Relaxed surfaces of Li4MgSb2 (R3m)

Miller indices refer to the conventional cell with roughly a = 4.7 Å, c = 22.8 Å. A slab's termination, or an adsorbate's site, needn't be the most stable one. Unless it was free, the lattice is the bulk crystal's, which may come from another functional.

A (01-12) slab (16 Li, 4 Mg and 8 Sb atoms), relaxed in r2SCAN+rVV10 with the first 11 atoms held:
28
Lattice="4.6391 0 0 0 8.0584 0 0 0 28.5394" pbc="T T F"
Sb 2.32 6.694 11.945
Sb 0 2.84 12.007
Li 2.32 1.345 12.9
Li 0 5.48 12.937
Li 2.32 3.903 13.801
Li 0 2.534 14.738
Mg 2.32 6.907 14.86
Sb 0 5.358 15.734
Sb 2.32 1.505 15.796
Li 0 0.01 16.689
Li 2.32 4.145 16.726
Li 0 5.322 7.157
Mg 2.32 1.442 7.747
Sb 2.32 4.138 8.175
Sb 0 8.011 8.18
Li 2.32 6.72 8.993
Li 0 2.733 9.106
Li 0 5.277 9.973
Li 2.32 3.873 10.921
Mg 0 0.182 11.042
Li 0 2.661 17.46
Li 2.32 1.165 18.447
Mg 0 5.565 18.641
Sb 2.32 4.005 19.545
Sb 0 0.156 19.847
Li 0 2.901 20.3
Li 2.32 6.651 20.401
Li 2.32 1.417 20.971

A (0001) slab (8 Li, 2 Mg and 4 Sb atoms), relaxed in r2SCAN+rVV10 with the first 6 atoms held:
14
Lattice="4.6391 0 0 -2.3196 4.0176 0 0 0 28.3199" pbc="T T F"
Sb 0 2.678 11.961
Li 0 0 12.58
Li 2.32 1.339 13.56
Li 0 2.678 14.76
Sb 0 0 15.575
Mg 2.32 1.339 16.745
Li 0 0 7.2
Sb 2.32 1.339 8.016
Mg 0 2.678 8.999
Li 2.32 1.339 10.796
Li 0 0 18.32
Li 0 2.678 19.481
Sb 2.32 1.339 19.732
Li 0 0 20.91

A (01-18) slab (20 Li, 5 Mg and 10 Sb atoms), relaxed in r2SCAN+rVV10 with the first 14 atoms held:
35
Lattice="4.6391 0 0 0 13.1357 0 0 0 26.0948" pbc="T T F"
Li 2.32 11.442 11.691
Li 0 13.101 11.715
Sb 0 3.316 11.809
Li 2.32 8.255 11.828
Li 2.32 1.752 11.92
Mg 2.32 5.085 11.988
Sb 0 9.991 11.961
Li 0 8.165 14.015
Li 2.32 9.824 14.04
Sb 2.32 0.039 14.134
Li 0 4.978 14.152
Li 0 11.611 14.244
Mg 0 1.808 14.313
Sb 2.32 6.715 14.286
Li 2.32 8.258 7.219
Sb 0 9.868 7.154
Mg 2.32 11.33 7.604
Li 0 1.506 9.43
Sb 2.32 6.506 9.493
Li 0 11.515 9.51
Sb 2.32 0.237 9.558
Mg 0 8.37 9.574
Li 2.32 3.338 9.663
Li 0 5.33 9.901
Li 2.32 4.541 15.901
Li 0 6.594 16.239
Li 2.32 1.522 16.444
Li 2.32 8.47 16.525
Sb 0 9.801 16.459
Sb 0 3.491 16.691
Mg 2.32 11.599 16.704
Li 0 1.176 18.248
Li 2.32 2.93 18.54
Sb 2.32 0.107 18.917
Li 0 11.646 18.884

A (11-20) slab (20 Li, 5 Mg and 10 Sb atoms), relaxed in r2SCAN+rVV10:
35
Lattice="8.0352 0 0 2.6784 7.6003 0 0 0 23.5982" pbc="T T F"
Li 5.111 1 6.981
Sb 2.537 1.798 7.118
Li 2.667 4.627 7.133
Sb 8.187 5.907 7.085
Li 5.562 6.613 7.092
Li 10.647 7.561 7.519
Mg 8.263 3.223 7.579
Sb 6.63 1.837 9.445
Mg 3.888 2.951 9.4
Sb 4.063 5.788 9.387
Li 6.81 7.451 9.444
Li 1.386 0.991 9.525
Li 6.647 4.758 9.505
Li 9.388 6.266 9.499
Li 5.291 1.08 11.799
Sb 2.633 1.854 11.799
Mg 8.006 3.029 11.799
Li 2.725 4.691 11.799
Sb 8.036 5.847 11.799
Li 5.349 6.499 11.799
Li 10.624 7.461 11.799
Li 1.386 0.991 14.073
Li 6.647 4.758 14.094
Li 9.388 6.266 14.099
Sb 6.63 1.837 14.154
Mg 3.888 2.951 14.198
Sb 4.063 5.788 14.212
Li 6.81 7.451 14.155
Mg 8.263 3.223 16.019
Li 10.647 7.561 16.079
Sb 2.537 1.798 16.48
Li 2.667 4.627 16.465
Sb 8.187 5.907 16.514
Li 5.562 6.613 16.506
Li 5.111 1 16.617
